Relaxed point defects in TaB2 (P6/mmm)

Each is one defect in a periodic cell, named by the atoms that it adds and removes. Nearby atoms may have rearranged, and its site needn't be the most stable one. Unless it was free, the lattice is the bulk crystal's, which may come from another functional.

Cu in place of one Ta atom (B54CuTa26), relaxed in r2SCAN:
81
Lattice="4.6352 8.0283 0 4.6352 -8.0283 0 0 0 -9.9182" pbc="T T T"
Ta 4.637 -2.676 -9.917
Ta 7.729 -2.666 -9.917
Ta 3.141 0.001 -9.917
Ta 6.191 -0.002 -9.917
Cu 0.443 0.242 -9.917
Ta 1.57 2.717 -9.917
Ta 4.642 2.68 -9.917
Ta 7.724 2.675 -9.917
Ta 6.18 5.352 -9.917
B 4.627 -6.261 -8.266
B 4.632 -4.469 -8.266
B 3.087 -3.57 -8.258
B 6.179 -3.568 -8.256
B 3.081 -1.782 -8.266
B 6.184 -1.782 -8.261
B 1.527 -0.891 -8.264
B 4.635 -0.893 -8.256
B 7.739 -0.884 -8.285
B 4.638 0.891 -8.255
B 7.738 0.874 -8.281
B 3.089 1.783 -8.266
B 6.186 1.779 -8.263
B 3.091 3.571 -8.255
B 6.179 3.568 -8.258
B 4.633 4.468 -8.263
B 4.626 6.264 -8.281
B 1.548 0.894 -8.231
Ta 6.177 -5.348 -6.599
Ta 4.629 -2.68 -6.621
Ta 7.713 -2.689 -6.595
Ta 3.092 -0.005 -6.599
Ta 6.162 -0.004 -6.595
Ta 9.257 -0.007 -6.555
Ta 4.631 2.674 -6.622
Ta 7.712 2.681 -6.598
Ta 6.178 5.339 -6.599
B 4.628 -6.238 -4.958
B 4.629 -4.46 -4.958
B 3.086 -3.57 -4.958
B 6.172 -3.569 -4.958
B 3.087 -1.789 -4.958
B 6.17 -1.79 -4.958
B 1.547 -0.901 -4.958
B 4.63 -0.898 -4.958
B 7.709 -0.901 -4.958
B 1.546 0.893 -4.958
B 4.629 0.89 -4.958
B 7.709 0.894 -4.958
B 3.087 1.782 -4.958
B 6.171 1.783 -4.958
B 3.085 3.564 -4.958
B 6.172 3.563 -4.958
B 4.629 4.453 -4.958
B 4.629 6.23 -4.958
Ta 9.257 -0.007 -3.361
Ta 6.177 -5.348 -3.317
Ta 4.629 -2.68 -3.295
Ta 7.713 -2.689 -3.321
Ta 3.092 -0.005 -3.317
Ta 6.162 -0.004 -3.321
Ta 4.631 2.674 -3.294
Ta 7.712 2.681 -3.318
Ta 6.178 5.339 -3.317
B 4.627 -6.261 -1.65
B 3.087 -3.57 -1.658
B 6.179 -3.568 -1.66
B 6.184 -1.782 -1.655
B 1.527 -0.891 -1.652
B 4.635 -0.893 -1.66
B 1.547 0.894 -1.684
B 4.638 0.891 -1.661
B 3.089 1.783 -1.65
B 6.186 1.779 -1.653
B 3.091 3.571 -1.661
B 6.179 3.568 -1.658
B 4.633 4.468 -1.653
B 4.632 -4.469 -1.65
B 3.081 -1.782 -1.65
B 7.739 -0.884 -1.631
B 7.738 0.874 -1.635
B 4.626 6.264 -1.635

Cu in place of one B atom (B53CuTa27), relaxed in r2SCAN:
81
Lattice="4.6352 8.0283 0 4.6352 -8.0283 0 0 0 -9.9182" pbc="T T T"
Cu 4.639 -6.242 -8.264
B 4.638 -4.322 -8.264
B 3.085 -3.548 -8.264
B 6.191 -3.548 -8.264
B 3.092 -1.783 -8.264
B 6.185 -1.783 -8.264
B 1.56 -0.907 -8.264
B 4.638 -0.89 -8.264
B 7.716 -0.907 -8.264
B 1.666 0.826 -8.264
B 7.61 0.826 -8.264
B 4.638 0.895 -8.264
B 3.113 1.784 -8.264
B 6.163 1.784 -8.264
B 3.089 3.568 -8.264
B 6.187 3.568 -8.264
B 4.638 4.462 -8.264
B 4.638 6.25 -8.264
Ta 1.547 -2.675 -6.596
Ta 4.638 -2.658 -6.59
Ta 3.108 -0.006 -6.59
Ta 6.169 -0.007 -6.59
Ta 4.638 2.679 -6.597
Ta 3.095 5.353 -6.597
Ta 1.598 2.706 -6.543
Ta 7.679 2.706 -6.543
Ta 4.638 7.973 -6.543
B 4.638 -6.243 -4.969
B 4.638 -4.459 -4.959
B 3.092 -1.783 -4.952
B 6.184 -1.783 -4.952
B 1.548 0.894 -4.959
B 4.638 0.895 -4.952
B 7.729 0.894 -4.959
B 4.638 4.462 -4.953
B 3.094 -3.561 -4.948
B 6.183 -3.561 -4.948
B 1.553 -0.893 -4.948
B 4.638 -0.89 -4.936
B 7.723 -0.893 -4.948
B 3.098 1.783 -4.949
B 6.179 1.783 -4.948
B 3.1 3.574 -4.94
B 6.176 3.574 -4.94
B 4.638 6.238 -4.94
Ta 3.089 -5.348 -3.305
Ta 1.551 -2.672 -3.305
Ta 4.638 -2.675 -3.305
Ta 7.725 -2.672 -3.305
Ta 0.003 -0.004 -3.305
Ta 3.093 0.002 -3.305
Ta 6.184 0.002 -3.305
Ta 1.553 2.68 -3.305
Ta 4.638 2.673 -3.305
B 4.638 -4.459 -1.651
B 3.094 -3.561 -1.662
B 6.183 -3.561 -1.661
B 3.092 -1.783 -1.658
B 6.184 -1.783 -1.658
B 1.553 -0.893 -1.661
B 4.638 -0.89 -1.674
B 7.723 -0.893 -1.661
B 1.548 0.894 -1.651
B 4.638 0.895 -1.658
B 7.729 0.894 -1.652
B 3.097 1.783 -1.661
B 6.179 1.783 -1.661
B 3.1 3.574 -1.67
B 6.176 3.574 -1.67
B 4.638 4.462 -1.657
B 4.638 6.238 -1.67
B 4.638 -6.243 -1.641
Ta 1.597 2.706 -0.067
Ta 7.679 2.706 -0.067
Ta 4.638 7.974 -0.067
Ta 1.547 -2.675 -0.013
Ta 4.638 -2.658 -0.02
Ta 3.107 -0.007 -0.02
Ta 6.169 -0.007 -0.02
Ta 4.638 2.679 -0.013
Ta 3.095 5.353 -0.013
